Relaxed point defects in KDyZnSe3 (Cmcm)

Each is one defect in a periodic cell, named by the atoms that it adds and removes. Nearby atoms may have rearranged, and its site needn't be the most stable one. Unless it was free, the lattice is the bulk crystal's, which may come from another functional.

Dy in place of one Se atom (Dy9K8Se23Zn8, charge +3), loosely relaxed in r2SCAN+rVV10:
48
Lattice="-6.1352 7.2098 0 -10.2253 -7.2098 0 2.0451 7.2098 10.8369" pbc="T T T"
Dy -4.085 -0.152 0.037
Dy -12.214 -0.096 0.043
Dy -8.198 -0.058 0.037
Se -2.116 1.77 0.603
Se -14.207 1.732 0.697
Se -6.168 1.728 0.745
Se -10.215 1.772 0.778
K -10.22 -3.545 1.654
K -4.138 3.713 2.526
K -12.194 3.74 2.573
K -8.155 3.691 2.594
Zn -1.991 0.706 2.735
Se -3.994 -0.872 2.841
Zn -6.041 0.531 2.803
Zn -14.437 0.618 2.762
Zn -10.222 0.561 2.849
Se -6.159 6.355 2.829
Se -12.141 -1.05 3.047
Se -8.37 -1.126 3.054
Se -6.071 2.002 4.729
Se -14.452 2.242 4.724
Se -10.209 2.026 4.79
Se -1.904 2.229 4.754
Dy -10.307 -2.764 4.861
Dy -4.159 0.04 5.535
Dy -6.14 7.304 5.523
Dy -8.079 0.32 5.552
Dy -12.396 0.46 5.555
Se -12.358 5.431 6.142
Se -8.171 5.498 6.052
Se -3.978 5.551 6.084
Zn -0.027 6.286 7.669
K -6.127 3.582 7.96
K -10.218 3.553 8.056
Zn -8.181 6.778 8.095
Se -8.217 0.91 8.218
Zn -12.305 6.651 8.231
Zn -4.06 6.67 8.221
Se -1.976 8.093 8.231
Se -10.265 8.17 8.224
Se -6.112 8.214 8.224
K -2.149 3.443 8.526
K -3.947 10.642 8.534
Se -8.152 5.336 10.007
Se -6.127 12.49 10.01
Se -4.161 5.269 10.216
Se -12.216 5.286 10.253
Dy -4.123 14.303 10.828

Dy in place of one Se atom (Dy9K8Se23Zn8, charge +5), relaxed in r2SCAN+rVV10:
48
Lattice="-6.1352 7.2098 0 -10.2253 -7.2098 0 2.0451 7.2098 10.8369" pbc="T T T"
Dy -16.213 -0.122 0.04
Dy -12.154 -0.108 0.012
Dy -4.135 -0.139 0.088
Se -2.062 1.716 0.494
Se -14.162 1.759 0.602
Se -6.182 1.769 0.662
Se -10.136 1.664 0.931
K -10.196 -3.599 1.673
K -4.131 3.718 2.258
Zn -1.995 0.522 2.566
K -12.313 3.776 2.612
Zn -14.463 0.669 2.695
Zn -5.705 0.804 2.734
K -8.165 3.654 2.688
Se -4.032 -0.949 2.784
Se -6.127 6.259 2.756
Se -12.429 -0.888 2.934
Zn -10.232 0.416 2.973
Se -8.981 -1.551 3.725
Se -2.063 1.947 4.605
Se -14.655 2.205 4.629
Se -5.994 2.007 4.727
Dy -1.145 4.525 4.818
Se -10.194 1.993 4.858
Dy -6.183 7.26 5.376
Dy -7.991 0.318 5.521
Dy -12.544 0.774 5.458
Dy -10.238 7.156 5.513
Se -8.101 5.384 6.004
Se -12.325 5.411 6.125
Se -3.481 5.423 6.127
K -10.147 3.612 8.022
K -5.996 3.595 7.958
Zn -8.132 6.681 8.036
Se -5.994 8.111 8.074
Se -8.05 1.021 8.201
Zn -12.172 6.613 8.202
Zn -3.912 6.598 8.228
Se -10.17 8.138 8.169
Se -2.058 8.278 8.217
K -4.007 10.803 8.33
Zn 0.047 7.214 8.59
K -2.053 3.282 8.864
Se -8.095 5.302 9.993
Se -6.092 12.544 10.023
Se -12.15 5.255 10.193
Se -4.131 5.257 10.23
Dy -6.142 7.166 10.695

Dy in place of one Se atom (Dy9K8Se23Zn8, charge -1), loosely relaxed in r2SCAN+rVV10:
48
Lattice="-6.1352 7.2098 0 -10.2253 -7.2098 0 2.0451 7.2098 10.8369" pbc="T T T"
Dy -8.039 0.233 0.145
Dy -0.104 0.192 0.097
Se -1.93 2.223 0.597
Se -6.288 2.304 0.626
Se -8.184 -5.218 0.754
Se -10.262 2.089 0.832
Dy -10.149 4.962 1.13
Zn -5.395 -0.286 2.592
Zn -2.675 -0.181 2.58
Se -12.283 -0.895 2.651
Se -8.287 -0.948 2.669
Zn -14.368 0.526 2.717
Se -6.089 6.218 2.653
Zn -10.227 0.547 2.778
K -4.055 3.596 2.813
K -10.308 -3.572 2.858
K -12.517 3.65 3.33
K -7.851 3.564 3.404
Se -5.938 1.473 4.581
Se -2.16 1.58 4.584
Se -10.206 1.813 4.827
Se -4.198 8.979 4.814
Dy -6.23 7.12 5.333
Dy -2.079 7.148 5.339
Dy -8.093 -0.072 5.351
Dy -10.185 6.859 5.378
Se -4.11 5.301 6.093
Se -0.008 5.34 6.084
Se -12.327 5.186 6.258
Se -8.091 5.169 6.299
K -2.058 3.447 7.748
Se -2.072 8.326 7.925
Zn -4.052 6.785 8.011
Zn -0.047 6.868 7.975
Se -8.165 0.999 8.074
Se -10.224 8.12 8.07
Se -6.123 8.177 8.109
Zn -12.312 6.683 8.162
Zn -8.13 6.689 8.201
K -4.182 10.854 8.313
K -6.084 3.57 8.41
K -10.179 3.65 8.402
Se -0.117 5.585 10.031
Se -3.98 5.582 10.121
Se -12.318 5.506 10.253
Se -8.108 5.568 10.316
Dy -10.272 7.333 10.812
Dy -2.086 8.038 10.754

Dy in place of one Se atom (Dy9K8Se23Zn8, charge -3), loosely relaxed in r2SCAN+rVV10:
48
Lattice="-6.1352 7.2098 0 -10.2253 -7.2098 0 2.0451 7.2098 10.8369" pbc="T T T"
Dy -12.283 0.01 0.054
Dy -6.296 7.13 0.084
Dy -4.177 -0.083 0.159
Se -6.079 1.936 0.275
Se -8.321 -5.414 0.577
Se -10.256 1.922 0.59
Se -2.111 1.684 0.789
K -6.431 -3.455 1.934
K -7.864 3.507 2.203
K -10.291 -3.531 2.559
Se -8.273 -0.868 2.586
Zn -10.24 0.549 2.59
K -4.121 3.494 2.576
Se -12.279 -0.906 2.719
Zn -14.36 0.521 2.669
Se -6.072 6.224 2.752
Zn -5.318 -0.472 2.898
Zn -2.868 -0.464 2.864
Dy -10.307 4.752 4.488
Se -10.122 1.929 4.62
Se -14.245 2.01 4.606
Se -1.934 2.226 4.791
Se -6.259 2.244 4.866
Dy -7.79 -0.036 5.189
Dy -6.23 7.449 5.266
Dy -12.246 0.11 5.399
Dy -4.095 0.722 5.452
Se -10.102 -1.717 5.937
Se -4.123 5.544 5.98
Se -8.266 5.602 6.165
Se -12.105 5.397 6.47
K -2.018 3.702 7.85
K -6.228 3.68 7.932
Zn 0.054 6.683 8.032
Zn -4.095 6.8 8.034
Se -8.168 0.955 8.111
Se -1.992 8.18 8.077
Se -6.149 8.269 8.066
Zn -8.233 6.877 8.197
K -4.06 10.786 8.163
Se -10.256 8.356 8.285
Zn -12.251 6.827 8.384
K -10.222 3.449 8.668
Se -4.156 5.343 9.955
Se -0.058 5.294 10.013
Se -8.162 5.436 10.157
Se -12.275 5.349 10.315
Dy -6.027 7.335 10.812

Dy in place of one Se atom (Dy9K8Se23Zn8, charge +2, atomic moments summing to 0.7 μB), loosely relaxed in r2SCAN+rVV10:
48
Lattice="-6.1352 7.2098 0 -10.2253 -7.2098 0 2.0451 7.2098 10.8369" pbc="T T T"
Dy -4.078 -0.133 0.03
Dy -12.229 -0.1 0.066
Dy -8.192 -0.07 0.068
Se -2.103 1.789 0.622
Se -14.221 1.747 0.69
Se -6.168 1.739 0.743
Se -10.221 1.776 0.756
K -10.209 -3.513 1.721
K -4.13 3.711 2.544
K -12.21 3.743 2.58
K -8.157 3.714 2.565
Zn -1.993 0.688 2.743
Se -4.017 -0.867 2.833
Zn -6.101 0.52 2.811
Zn -14.373 0.622 2.782
Zn -10.223 0.569 2.842
Se -6.139 6.361 2.823
Se -8.325 -1.068 2.995
Se -12.177 -0.999 2.99
Se -6.092 2.009 4.732
Se -10.208 2.087 4.748
Se -1.952 2.143 4.786
Se -14.441 2.201 4.756
Dy -0.114 4.395 5.004
Dy -4.149 0.067 5.524
Dy -8.133 0.313 5.534
Dy -12.313 0.415 5.543
Dy -6.123 7.278 5.527
Se -12.364 5.454 6.127
Se -8.177 5.487 6.059
Se -3.953 5.529 6.091
Zn -0.011 6.223 7.633
K -6.125 3.572 7.976
K -10.23 3.554 8.053
Zn -8.179 6.764 8.106
Se -8.204 0.927 8.212
Zn -12.303 6.67 8.217
Zn -4.047 6.669 8.221
Se -1.989 8.106 8.231
Se -10.252 8.17 8.228
Se -6.107 8.177 8.233
K -3.997 10.668 8.433
K -2.108 3.445 8.493
Se -8.16 5.327 10.024
Se -6.128 12.502 10.048
Se -12.232 5.282 10.228
Se -4.144 5.265 10.217
Dy -4.122 14.315 10.824

Dy in place of one Se atom (Dy9K8Se23Zn8, charge +4, atomic moments summing to 0.5 μB), loosely relaxed in r2SCAN+rVV10:
48
Lattice="-6.1352 7.2098 0 -10.2253 -7.2098 0 2.0451 7.2098 10.8369" pbc="T T T"
Dy -12.2 -0.095 0.031
Dy -6.09 7.123 0.001
Dy -4.078 -0.128 0.05
Se -14.203 1.769 0.605
Se -2.094 1.761 0.572
Se -6.164 1.76 0.679
Se -10.148 1.693 0.867
K -10.225 -3.593 1.713
K -4.134 3.752 2.35
K -12.285 3.78 2.595
Zn -1.99 0.628 2.665
Zn -14.447 0.686 2.717
Zn -5.714 0.777 2.749
K -8.141 3.658 2.653
Se -3.99 -0.919 2.798
Se -6.141 6.317 2.764
Zn -10.214 0.472 2.928
Se -12.386 -0.866 2.966
Se -8.868 -1.491 3.513
Se -6.028 1.984 4.742
Se -2.005 2.032 4.727
Se -14.587 2.211 4.672
Se -10.159 2.039 4.807
Dy -0.965 4.665 4.95
Dy -6.102 7.236 5.42
Dy -8.036 0.242 5.513
Dy -12.467 0.763 5.503
Dy -10.24 7.186 5.522
Se -8.097 5.413 6.027
Se -12.293 5.397 6.135
Se -3.616 5.478 6.075
K -6.056 3.545 8.001
Zn -0.028 6.703 8.048
K -10.155 3.58 8.069
Zn -8.135 6.694 8.063
Se -6.015 8.12 8.129
Se -8.168 0.926 8.186
Zn -12.237 6.621 8.207
Zn -3.929 6.605 8.216
Se -10.199 8.13 8.192
Se -2.009 8.218 8.24
K -3.991 10.771 8.318
K -2.068 3.297 8.796
Se -8.114 5.317 10.028
Se -6.103 12.513 10.024
Se -12.2 5.272 10.218
Se -4.119 5.26 10.224
Dy -6.126 7.152 10.749

Dy in place of one Se atom (Dy9K8Se23Zn8, charge -2, atomic moments summing to 0.8 μB), loosely relaxed in r2SCAN+rVV10:
48
Lattice="-6.1352 7.2098 0 -10.2253 -7.2098 0 2.0451 7.2098 10.8369" pbc="T T T"
Dy -8.002 0.215 0.136
Dy -0.172 0.177 0.125
Se -1.944 2.25 0.543
Se -6.267 2.29 0.596
Se -8.197 -5.218 0.753
Se -10.257 2.087 0.776
Dy -4.015 -2.184 1.148
Zn -5.404 -0.244 2.629
Zn -2.684 -0.186 2.62
Se -8.288 -0.954 2.676
Se -12.278 -0.896 2.654
Zn -14.361 0.525 2.707
Zn -10.221 0.562 2.737
Se -6.06 6.204 2.683
K -10.318 -3.579 2.819
K -4.05 3.562 2.756
K -12.468 3.648 3.273
K -7.875 3.553 3.337
Se -5.945 1.503 4.619
Se -2.155 1.593 4.609
Se -10.2 1.805 4.81
Se -4.191 8.998 4.795
Dy -6.223 7.129 5.342
Dy -2.071 7.161 5.343
Dy -8.101 -0.069 5.35
Dy -10.186 6.848 5.372
Se -4.106 5.319 6.121
Se -0.01 5.338 6.101
Se -12.333 5.188 6.262
Se -8.085 5.176 6.306
K -2.063 3.479 7.832
Se -2.063 8.339 7.914
Zn -0.047 6.867 8.003
Se -8.17 0.999 8.072
Zn -4.048 6.804 8.057
Se -10.23 8.137 8.067
Se -6.133 8.193 8.106
Zn -12.314 6.697 8.165
Zn -8.139 6.707 8.203
K -4.149 10.843 8.344
K -6.115 3.563 8.424
K -10.189 3.658 8.414
Se -0.061 5.534 10.024
Se -4.053 5.505 10.111
Se -12.316 5.525 10.253
Se -8.119 5.569 10.306
Dy -2.072 7.901 10.746
Dy -10.264 7.351 10.814

Dy in place of one Se atom (Dy9K8Se23Zn8, charge -4, atomic moments summing to 0.8 μB), loosely relaxed in r2SCAN+rVV10:
48
Lattice="-6.1352 7.2098 0 -10.2253 -7.2098 0 2.0451 7.2098 10.8369" pbc="T T T"
Dy -12.269 0.002 0.058
Dy -6.296 7.129 0.09
Dy -4.178 -0.101 0.164
Se -6.099 1.933 0.3
Se -8.312 -5.427 0.592
Se -10.26 1.908 0.602
Se -2.103 1.698 0.765
K -6.419 -3.436 1.932
K -7.898 3.507 2.247
K -10.291 -3.547 2.601
Se -8.278 -0.85 2.59
Zn -10.241 0.595 2.647
K -4.122 3.457 2.626
Se -12.269 -0.899 2.729
Zn -14.365 0.512 2.691
Se -6.084 6.22 2.744
Zn -2.873 -0.38 2.818
Zn -5.352 -0.332 2.869
Dy -10.347 4.86 4.397
Se -14.241 2.02 4.609
Se -10.109 1.943 4.7
Se -1.932 2.238 4.811
Se -6.234 2.248 4.88
Dy -7.764 0 5.195
Dy -6.281 7.435 5.273
Dy -12.242 0.141 5.401
Dy -4.073 0.606 5.47
Se -10.095 -1.705 5.933
Se -4.107 5.55 5.977
Se -8.218 5.533 6.123
Se -12.172 5.349 6.47
K -2.02 3.682 7.803
K -6.189 3.664 7.874
Zn 0.06 6.692 8.02
Zn -4.09 6.791 8.031
Se -8.161 0.956 8.128
Zn -8.228 6.861 8.134
Se -1.993 8.177 8.096
Se -6.141 8.255 8.067
K -4.069 10.763 8.181
Se -10.266 8.329 8.309
Zn -12.258 6.795 8.374
K -10.216 3.448 8.628
Se -4.161 5.331 9.949
Se -0.048 5.288 9.993
Se -8.148 5.43 10.118
Se -12.271 5.332 10.326
Dy -6.036 7.335 10.815

Dy in place of one K atom (Dy9K7Se24Zn8, charge +2), relaxed in r2SCAN+rVV10:
48
Lattice="-6.1352 7.2098 0 -10.2253 -7.2098 0 2.0451 7.2098 10.8369" pbc="T T T"
Se -10.223 1.832 0.691
Se -6.196 1.838 0.707
Se -8.266 -5.24 0.826
Se -1.872 2.053 0.802
Dy -10.148 -4.013 2.7
Se -8.312 -1.171 2.703
Se -12.222 -1.074 2.702
Se -4.045 -0.891 2.704
Zn -14.276 0.377 2.701
Zn -10.226 0.483 2.702
Zn -6.164 0.475 2.702
Zn -2.03 0.528 2.704
K -12.133 3.692 2.701
K -8.201 3.656 2.704
K -4.181 3.654 2.706
Se -6.149 6.245 2.704
Se -14.396 1.967 4.576
Se -1.864 2.053 4.606
Se -10.217 1.831 4.713
Se -6.19 1.835 4.698
Dy -8.2 -0.058 5.41
Dy -12.239 -0.003 5.422
Dy -4.129 0.047 5.424
Dy -6.125 7.201 5.447
Se -8.198 5.419 6.045
Se -0.038 5.319 6.11
Se -12.234 5.356 6.076
Se -4.081 5.385 6.083
K -10.212 3.569 8.043
Se -8.179 0.95 8.109
K -6.142 3.582 8.058
Zn -12.263 6.672 8.112
Zn -8.185 6.678 8.114
Zn -4.08 6.677 8.138
Zn -0.008 6.682 8.127
Se -10.227 8.196 8.127
Se -6.134 8.16 8.135
Se -2.047 8.204 8.113
K -2.032 3.57 8.204
K -4.101 10.793 8.192
Se -8.21 5.317 10.133
Se -12.259 5.38 10.169
Se -4.047 5.36 10.174
Se -0.015 5.418 10.195
Dy -8.173 -0.008 10.796
Dy -10.192 7.203 10.821
Dy -6.154 7.155 10.833
Dy -2.078 7.265 10.82

Dy in place of one K atom (Dy9K7Se24Zn8, charge +1, atomic moments summing to 0.7 μB), loosely relaxed in r2SCAN+rVV10:
48
Lattice="-6.1352 7.2098 0 -10.2253 -7.2098 0 2.0451 7.2098 10.8369" pbc="T T T"
Dy -10.217 -7.195 0.01
Dy -12.253 -0.003 0.002
Dy -8.19 -0.029 -0.001
Se -10.23 1.84 0.694
Se -6.177 1.858 0.7
Se -8.224 -5.265 0.783
Se -1.948 2.004 0.761
Dy -10.201 -4.121 2.711
Se -12.235 -1.061 2.704
Se -8.255 -1.106 2.701
Se -4.041 -0.893 2.701
Zn -14.323 0.394 2.705
Zn -10.222 0.472 2.701
Zn -6.183 0.478 2.699
Zn -1.974 0.496 2.706
K -8.216 3.629 2.705
K -4.152 3.624 2.706
K -12.167 3.691 2.701
Se -6.144 6.142 2.702
Se -14.344 1.949 4.627
Se -10.221 1.837 4.708
Se -6.175 1.852 4.702
Se -1.954 2.002 4.652
Dy -12.254 0.005 5.406
Dy -8.192 -0.036 5.404
Dy -4.106 0.057 5.415
Dy -6.124 7.236 5.386
Se -0.027 5.335 6.105
Se -12.237 5.364 6.08
Se -8.188 5.42 6.057
Se -4.086 5.393 6.083
Se -8.177 0.96 8.124
K -10.21 3.584 8.05
K -6.14 3.593 8.061
Zn -12.265 6.684 8.113
Zn -8.177 6.684 8.121
Zn -4.086 6.689 8.13
Zn -0.001 6.684 8.126
Se -10.225 8.199 8.134
Se -6.133 8.174 8.119
Se -2.043 8.205 8.111
K -2.034 3.583 8.193
K -4.097 10.802 8.184
Se -8.198 5.334 10.143
Se -12.263 5.385 10.162
Se -4.05 5.37 10.166
Se -6.144 12.624 10.189
Dy -2.06 7.274 10.826

Zn in place of one Se atom (Dy8K8Se23Zn9, charge +2), relaxed in r2SCAN+rVV10:
48
Lattice="-6.1352 7.2098 0 -10.2253 -7.2098 0 2.0451 7.2098 10.8369" pbc="T T T"
Dy -4.115 -0.085 0.032
Dy -12.257 -0.015 0.014
Dy -8.197 -0.025 0.015
Dy -6.109 7.143 0.03
Se -8.187 -5.367 0.626
Se -2.065 1.785 0.6
Se -6.124 1.82 0.652
Se -10.224 1.86 0.699
K -10.278 -3.525 2.302
K -12.27 3.68 2.645
K -4.055 3.672 2.593
Se -4.062 -0.964 2.724
Zn -6.092 0.534 2.692
Zn -14.382 0.596 2.683
Zn -10.228 0.573 2.741
Zn -2.029 0.58 2.697
K -8.167 3.648 2.676
Se -6.139 6.256 2.725
Se -12.287 -0.896 2.795
Se -8.193 -0.943 2.792
Se -6.032 1.945 4.688
Se -2.017 1.906 4.733
Se -14.454 2.027 4.696
Se -10.22 1.839 4.813
Dy -7.984 0.213 5.368
Dy -12.488 0.279 5.361
Dy -10.181 7.191 5.432
Dy -6.179 7.183 5.437
Zn -0.003 5.018 5.836
Se -12.353 5.343 6.077
Se -8.178 5.316 6.101
Se -3.996 5.381 6.067
Se -8.187 0.884 8.106
K -10.214 3.529 8.138
K -6.135 3.528 8.134
Zn -8.183 6.637 8.139
Se -10.251 8.102 8.135
Se -6.127 8.133 8.139
Se -2.014 8.076 8.108
Zn -12.264 6.577 8.152
Zn -4.105 6.592 8.151
Zn 0.018 6.756 8.222
K -2.149 3.427 8.386
K -3.976 10.635 8.401
Se -6.125 12.47 10.054
Se -12.234 5.298 10.202
Se -8.181 5.318 10.167
Se -4.129 5.295 10.19

Zn in place of one Se atom (Dy8K8Se23Zn9, charge +4), loosely relaxed in r2SCAN+rVV10:
48
Lattice="-6.1352 7.2098 0 -10.2253 -7.2098 0 2.0451 7.2098 10.8369" pbc="T T T"
Dy -12.226 0.061 0.016
Se -1.97 1.773 0.501
Se -8.183 -5.343 0.645
Se -10.072 1.877 0.663
Se -5.736 1.701 1.115
K -3.787 4.098 1.982
Zn -1.56 0.654 2.499
K -10.277 -3.586 2.675
Se -8.351 -1.142 2.689
Se -12.199 -0.843 2.7
Zn -14.281 0.589 2.688
Zn -10.216 0.631 2.712
K -12.29 3.571 2.724
Se -6.056 6.181 2.679
K -8.224 3.757 2.836
Zn -6.879 0.603 2.856
Zn -4.477 1.58 3.187
Se -2.443 1.753 4.395
Se -10.178 1.805 4.798
Se -4.188 9.029 4.754
Se -6.215 1.723 4.859
Dy -6.036 7.014 5.444
Dy -2.074 7.174 5.391
Dy -8.339 -0.272 5.471
Dy -10.258 6.987 5.71
Se -12.273 5.195 6.032
Se -8.174 5.25 6.075
Se -4.081 5.22 6.094
Se -0.127 5.172 6.095
K -4.087 10.663 8.019
Se -8.193 0.832 8.058
K -10.189 3.445 8.091
Zn -4.086 6.537 8.123
Zn 0.026 6.494 8.108
Zn -12.308 6.591 8.054
Zn -8.142 6.561 8.145
Se -10.206 8.119 8.126
Se -6.121 8.064 8.119
Se -2.03 8.073 8.104
K -6.138 3.477 8.268
K -2.035 3.469 8.255
Se -12.17 5.313 10.042
Se -8.201 5.281 10.181
Se -4.035 5.307 10.234
Se -6.059 12.423 10.197
Dy -1.914 7.07 10.606
Dy -14.203 7.12 10.727
Dy -6.2 7.039 10.788

Zn in place of one Se atom (Dy8K8Se23Zn9, charge -2), relaxed in r2SCAN+rVV10:
48
Lattice="-6.1352 7.2098 0 -10.2253 -7.2098 0 2.0451 7.2098 10.8369" pbc="T T T"
Dy -8.158 0.034 0.028
Dy -0.034 0.027 0.035
Dy -4.091 0.021 0.27
Se -6.184 1.925 0.637
Se -1.99 1.947 0.64
Se -8.171 -5.342 0.668
Se -10.252 1.87 0.666
K -10.234 -3.56 2.704
Zn -4.073 -1.35 2.703
Se -12.277 -0.951 2.707
Se -8.221 -0.914 2.703
Zn -14.318 0.517 2.706
Zn -10.242 0.529 2.702
Zn -5.857 0.471 2.704
Zn -2.314 0.496 2.703
K -12.375 3.597 2.71
K -8.081 3.562 2.717
K -4.094 3.62 2.711
Se -6.103 6.287 2.709
Se -14.304 1.866 4.745
Se -10.25 1.858 4.745
Se -6.179 1.918 4.779
Se -1.99 1.936 4.769
Dy -4.084 0.007 5.134
Dy -8.156 0.02 5.383
Dy -6.17 7.242 5.381
Dy -2.043 7.215 5.46
Se -12.271 5.346 6.073
Se -8.198 5.359 6.057
Se -4.1 5.368 6.117
Se 0.004 5.352 6.131
Se -10.227 8.145 8.045
Se -8.179 0.957 8.127
K -10.229 3.554 8.132
K -6.132 3.553 8.059
K -2.053 3.554 8.14
Zn -12.261 6.675 8.089
Zn -8.19 6.673 8.083
Se -6.136 8.158 8.124
Zn -4.078 6.675 8.167
Zn -0.009 6.682 8.167
Se -2.044 8.152 8.202
K -4.088 10.764 8.19
Se -12.27 5.363 10.139
Se -8.162 5.356 10.127
Se -4.077 5.359 10.192
Se -6.141 12.568 10.188
Dy -10.219 7.218 10.788

Zn in place of one Se atom (Dy8K8Se23Zn9, charge -4), loosely relaxed in r2SCAN+rVV10:
48
Lattice="-6.1352 7.2098 0 -10.2253 -7.2098 0 2.0451 7.2098 10.8369" pbc="T T T"
Dy -8.127 0.032 0.028
Dy -0.08 0.023 0.052
Dy -4.1 -0.055 0.216
Se -6.187 1.912 0.615
Se -1.999 1.95 0.604
Se -8.183 -5.343 0.696
Se -10.239 1.854 0.677
K -10.257 -3.586 2.706
Zn -4.08 -1.331 2.686
Se -12.281 -0.978 2.699
Se -8.228 -0.964 2.684
Zn -5.786 0.374 2.72
Zn -2.39 0.383 2.676
Zn -14.321 0.486 2.711
Zn -10.229 0.482 2.693
K -4.102 3.542 2.707
K -12.297 3.649 2.714
K -8.13 3.615 2.693
Se -6.09 6.252 2.718
Se -10.222 1.839 4.718
Se -14.308 1.867 4.723
Se -6.185 1.926 4.797
Se -1.994 1.919 4.784
Dy -4.089 -0.063 5.174
Dy -8.109 0.01 5.347
Dy -12.252 0.006 5.432
Dy -6.201 7.242 5.369
Se 0.023 5.347 6.077
Se -8.168 5.352 6.14
Se -4.092 5.369 6.053
Se -12.291 5.333 6.177
K -6.123 3.549 8.03
Se -8.179 0.99 8.117
K -2.059 3.574 8.075
Zn -12.271 6.706 8.141
Zn -8.167 6.683 8.134
Zn -4.11 6.688 8.1
Zn 0.013 6.701 8.102
Se -10.222 8.166 8.133
Se -6.141 8.211 8.114
Se -2.042 8.158 8.101
K -10.234 3.559 8.196
K -4.067 10.761 8.205
Se -4.119 5.342 10.087
Se -6.116 12.557 10.079
Se -8.172 5.349 10.171
Se -12.283 5.375 10.181
Dy -10.22 7.226 10.806

Zn in place of one Se atom (Dy8K8Se23Zn9, charge +3, atomic moments summing to 0.5 μB), relaxed in r2SCAN+rVV10:
48
Lattice="-6.1352 7.2098 0 -10.2253 -7.2098 0 2.0451 7.2098 10.8369" pbc="T T T"
Dy -12.238 0.001 0.032
Se -8.174 -5.35 0.649
Se -2.052 1.812 0.579
Se -10.136 1.859 0.675
Se -5.954 1.758 0.858
K -3.983 3.96 2.368
Zn -1.736 0.572 2.561
K -10.279 -3.608 2.675
Se -8.337 -1.114 2.697
Se -12.237 -0.901 2.712
Zn -14.279 0.592 2.698
Zn -10.242 0.596 2.72
Zn -6.793 0.601 2.727
K -12.269 3.615 2.71
Se -6.094 6.228 2.692
K -8.232 3.761 2.788
Zn -4.255 0.95 2.871
Se -2.268 1.769 4.554
Se -6.025 1.716 4.659
Se -4.136 9.065 4.747
Se -10.162 1.829 4.782
Dy -6.097 7.142 5.427
Dy -2.06 7.189 5.402
Dy -8.256 -0.175 5.456
Dy -10.214 7.007 5.675
Se -12.261 5.221 6.072
Se -8.142 5.246 6.088
Se -0.061 5.244 6.094
Se -4.101 5.287 6.069
Se -8.158 0.859 8.085
K -10.189 3.465 8.132
Zn -12.276 6.562 8.121
Zn -4.096 6.568 8.111
Zn 0.021 6.555 8.115
Se -10.205 8.098 8.144
Se -6.131 8.1 8.124
Se -2.038 8.101 8.115
K -4.089 10.698 8.075
K -6.118 3.49 8.22
K -2.047 3.502 8.177
Zn -8.137 6.563 8.151
Se -12.21 5.283 10.153
Se -8.182 5.278 10.181
Se -4.056 5.29 10.196
Se -6.094 12.469 10.193
Dy -1.98 7.092 10.645
Dy -14.234 7.149 10.77
Dy -6.171 7.096 10.786

Zn in place of one Se atom (Dy8K8Se23Zn9, charge -3, atomic moments summing to 0.7 μB), relaxed in r2SCAN+rVV10:
48
Lattice="-6.1352 7.2098 0 -10.2253 -7.2098 0 2.0451 7.2098 10.8369" pbc="T T T"
Dy -8.137 0.026 0.029
Dy -0.054 0.024 0.037
Dy -4.096 -0.047 0.248
Se -6.186 1.91 0.619
Se -1.995 1.937 0.613
Se -8.173 -5.348 0.679
Se -10.242 1.853 0.67
K -10.244 -3.583 2.699
Zn -4.076 -1.321 2.698
Se -12.278 -0.97 2.701
Se -8.226 -0.946 2.695
Zn -5.804 0.439 2.703
Zn -14.319 0.496 2.705
Zn -10.232 0.496 2.696
Zn -2.376 0.465 2.69
K -12.326 3.634 2.707
K -8.112 3.597 2.703
K -4.106 3.581 2.702
Se -6.099 6.272 2.702
Se -10.238 1.842 4.727
Se -14.303 1.863 4.729
Se -6.184 1.91 4.784
Se -1.996 1.927 4.775
Dy -4.087 -0.051 5.149
Dy -8.134 0.01 5.367
Dy -6.189 7.243 5.369
Dy -2.038 7.214 5.441
Se -12.292 5.328 6.141
Se -8.172 5.347 6.107
Se 0.009 5.345 6.095
Se -4.102 5.367 6.077
K -6.127 3.545 8.033
Se -8.179 0.975 8.12
K -2.055 3.556 8.086
Zn -12.271 6.686 8.12
Zn -8.18 6.672 8.107
Zn -4.087 6.676 8.128
Zn 0.007 6.686 8.125
Se -10.225 8.147 8.101
Se -2.042 8.147 8.136
Se -6.137 8.169 8.118
K -10.231 3.554 8.18
K -4.077 10.751 8.201
Se -8.159 5.35 10.148
Se -4.107 5.335 10.119
Se -6.113 12.554 10.114
Se -12.274 5.367 10.167
Dy -10.214 7.218 10.798

Zn in place of one K atom (Dy8K7Se24Zn9, charge +1), relaxed in r2SCAN+rVV10:
48
Lattice="-6.1352 7.2098 0 -10.2253 -7.2098 0 2.0451 7.2098 10.8369" pbc="T T T"
Dy -12.289 -0.02 0.045
Dy -6.138 7.014 0
Dy -8.113 0.067 0.097
Zn -10.248 -4.067 0.318
Se -8.22 -5.284 0.692
Se -10.257 1.848 0.674
Se -6.088 1.903 0.712
Se -2.025 1.912 0.694
Se -12.303 -0.886 2.717
Se -8.199 -0.935 2.74
Se -4.043 -0.877 2.708
Zn -10.234 0.567 2.739
Zn -6.152 0.567 2.747
K -8.186 3.673 2.743
Se -6.121 6.292 2.736
Zn -14.35 0.617 2.8
Zn -1.964 0.622 2.799
K -12.332 3.717 2.847
K -4.001 3.697 2.892
Se -14.327 1.902 4.815
Se -10.227 1.904 4.761
Se -6.131 1.881 4.781
Se -2.028 1.885 4.825
Dy -12.264 0.021 5.439
Dy -8.204 0.018 5.436
Dy -4.087 0.012 5.413
Dy -6.115 7.248 5.448
Se -8.174 5.307 6.056
Se -12.294 5.367 6.093
Se -4.075 5.354 6.1
Se -0.003 5.37 6.126
K -10.282 3.517 7.881
K -6.061 3.508 7.908
Zn -8.18 6.626 8.033
K -2.039 3.527 8.077
Zn -12.271 6.646 8.137
Zn -4.097 6.634 8.144
Zn -0.008 6.665 8.142
K -4.127 10.734 8.058
Se -8.172 0.963 8.212
Se -10.194 8.094 8.175
Se -6.171 8.095 8.192
Se -2.063 8.156 8.171
Se -12.233 5.288 10.158
Se -8.154 5.315 10.196
Se -4.107 5.319 10.187
Se -6.164 12.514 10.171
Dy -2.096 7.153 10.825
